Relaxed structures from a DFT study of the aqueous cleavage of the Si-Ge bond of Si(OSiH3)3-GeH3 (a cluster model of SiGe under its native oxide) by F⁻; 3 further explicit waters

They can include metastable forms and fragments. Learned potentials proposed many of the starting structures.

The reactants' complex (1 F, 1 Ge, 18 H, 6 O and 4 Si atoms, charge -1, singlet), relaxed in B3LYP-D4 in a continuum of water:
30
pbc="F F F"
Si 2.289 0.494 1.531
O 0.969 0.431 0.528
Si -0.673 0.467 0.556
O -1.155 1.957 1.008
Si -0.925 3.587 1.093
O -1.175 0.204 -0.983
Si -1.462 1.084 -2.364
Ge -1.586 -1.159 2.021
F 1.353 -2.834 -1.896
O -1.234 -2.683 -1.632
O 1.874 -3.015 0.642
O 1.908 -0.308 -2.214
H 2.483 1.891 1.985
H 2.065 -0.38 2.705
H 3.464 0.044 0.758
H 0.525 3.892 1.063
H -1.595 4.231 -0.061
H -1.52 4.073 2.358
H -1.314 0.173 -3.518
H -2.841 1.622 -2.313
H -0.496 2.204 -2.45
H -3.106 -1.269 1.8
H -1.325 -0.742 3.481
H -0.951 -2.542 1.785
H -1.356 -1.75 -1.389
H -0.248 -2.765 -1.752
H 1.053 -2.752 1.083
H 1.67 -2.946 -0.333
H 1.607 0.069 -1.371
H 1.703 -1.279 -2.121

The products' complex (1 F, 1 Ge, 18 H, 6 O and 4 Si atoms, charge -1, singlet), relaxed in B3LYP-D4 in a continuum of water:
30
pbc="F F F"
Si 0.383 -2.713 0.107
O -0.461 -1.32 0.267
Si 0.045 0.214 0.926
O 1.64 -0.092 0.525
Si 3.057 0.706 0.752
O -0.94 1.037 -0.138
Si -1.274 2.627 -0.375
Ge 1.408 0.317 -3.051
F 0.549 1.764 1.628
O -3.187 -1.182 2.426
O -3.081 -1.414 -0.415
O -0.551 -0.224 2.441
H 1.144 -3.052 1.338
H -0.601 -3.799 -0.144
H 1.33 -2.686 -1.036
H 4.126 -0.145 0.173
H 3.077 2.018 0.061
H 3.351 0.909 2.193
H -2.207 2.699 -1.528
H -0.066 3.421 -0.704
H -1.944 3.231 0.805
H 1.545 0.532 -4.57
H 1.306 1.683 -2.356
H 2.648 -0.432 -2.535
H -3.321 -0.574 -0.835
H -2.259 -0.864 2.492
H -3.316 -1.284 1.46
H -2.108 -1.34 -0.245
H 0.145 -0.51 -2.768
H -0.436 0.471 3.105

An intermediate (1 F, 1 Ge, 18 H, 6 O and 4 Si atoms, charge -1, singlet), relaxed in B3LYP-D4 in a continuum of water:
30
pbc="F F F"
Si -0.354 1.864 2.183
O -0.933 1.263 0.742
Si -1.64 -0.029 0.071
O -2.061 -1.124 1.166
Si -1.774 -2.489 2.056
O -0.769 -0.621 -1.128
Si 0.138 -1.615 -2.077
Ge 2.251 -0.916 1.129
F -3.006 0.516 -0.577
O 2.725 1.415 -1.299
O 0.277 2.624 -1.597
O -1.082 1.455 -3.705
H -0.98 3.191 2.383
H -0.724 0.953 3.287
H 1.113 2.008 2.083
H -0.848 -3.383 1.327
H -3.081 -3.161 2.243
H -1.213 -2.114 3.371
H 1.274 -0.855 -2.636
H -0.724 -2.111 -3.176
H 0.623 -2.759 -1.273
H 0.771 -1.016 1.729
H 2.925 -0.614 2.554
H 2.511 -2.496 1.202
H 3.364 2.025 -0.897
H 2.612 0.694 -0.618
H 1.167 2.201 -1.502
H -0.2 2.342 -0.798
H -0.6 1.851 -2.939
H -1.763 0.897 -3.302

An intermediate (1 F, 1 Ge, 18 H, 6 O and 4 Si atoms, charge -1, singlet), relaxed in B3LYP-D4 in a continuum of water:
30
pbc="F F F"
Si -0.865 -3.242 1.83
O -0.656 -2.138 0.63
Si 0.059 -0.626 0.527
O -0.934 0.701 0.855
Si -2.222 1.308 0.013
O -0.336 -0.529 -1.21
Si -0.843 -1.706 -2.233
Ge 2.413 -0.389 0.133
F 0.47 -0.68 2.237
O 0.508 2.657 2.194
O 0.813 1.687 -2.334
O 1.05 3.706 -0.39
H -1.697 -2.704 2.935
H -1.571 -4.4 1.228
H 0.431 -3.71 2.379
H -2.909 2.242 0.939
H -1.815 2.06 -1.194
H -3.168 0.232 -0.368
H -2.223 -2.169 -1.941
H 0.063 -2.884 -2.228
H -0.836 -1.127 -3.603
H 2.852 -0.458 -1.352
H 2.966 0.952 0.68
H 3.221 -1.491 0.868
H -0.017 1.9 1.852
H 1.307 2.254 2.566
H 1.713 1.391 -2.539
H 0.374 0.884 -1.958
H 0.959 2.955 -1.018
H 0.898 3.324 0.5

An intermediate (1 F, 1 Ge, 18 H, 6 O and 4 Si atoms, charge -1, singlet), relaxed in B3LYP-D4 in a continuum of water:
30
pbc="F F F"
Si -2.55 2.459 -0.748
O -1.852 1.069 -0.201
Si -0.632 0.088 -0.726
O 0.914 0.409 -0.19
Si 1.989 1.586 -0.658
O -0.889 -1.27 -1.628
Si -0.803 -1.637 -3.233
Ge 0.033 0.561 3.464
F -0.392 1.056 -2.14
O -0.957 -0.962 0.77
O 0.375 -3.224 0.951
O 2.349 -1.413 1.445
H -3.592 2.831 0.238
H -1.559 3.557 -0.844
H -3.187 2.252 -2.071
H 1.35 2.921 -0.637
H 3.088 1.551 0.335
H 2.541 1.307 -2.003
H 0.547 -1.351 -3.775
H -1.077 -3.089 -3.354
H -1.817 -0.886 -4.01
H -0.424 0.783 4.978
H 1.477 -0.03 3.846
H 0.561 2.054 3.246
H -0.5 -1.861 0.799
H -0.763 -0.502 1.665
H 1.847 -0.778 0.889
H 1.213 -2.733 1.146
H 0.522 -3.655 0.096
H 2.187 -1.094 2.351

A reactant or product on its own (1 Ge, 12 H, 3 O and 4 Si atoms, singlet), relaxed in B3LYP-D4 in a continuum of water:
20
pbc="F F F"
Si -0.483 2.704 -0.866
O 0.263 1.235 -0.905
Si 0.215 -0.35 -0.514
Ge 0.981 -1.669 -2.326
O 1.154 -0.593 0.8
Si 1.936 0.06 2.096
O -1.324 -0.743 -0.133
Si -2.411 -1.137 1.043
H -0.449 3.286 -2.228
H -1.888 2.546 -0.42
H 0.243 3.59 0.074
H 2.423 -1.278 -2.706
H 0.963 -3.164 -1.949
H 0.078 -1.466 -3.559
H 1.18 -0.258 3.33
H 2.036 1.531 1.937
H 3.291 -0.533 2.173
H -3.071 -2.41 0.67
H -1.714 -1.292 2.342
H -3.423 -0.06 1.142
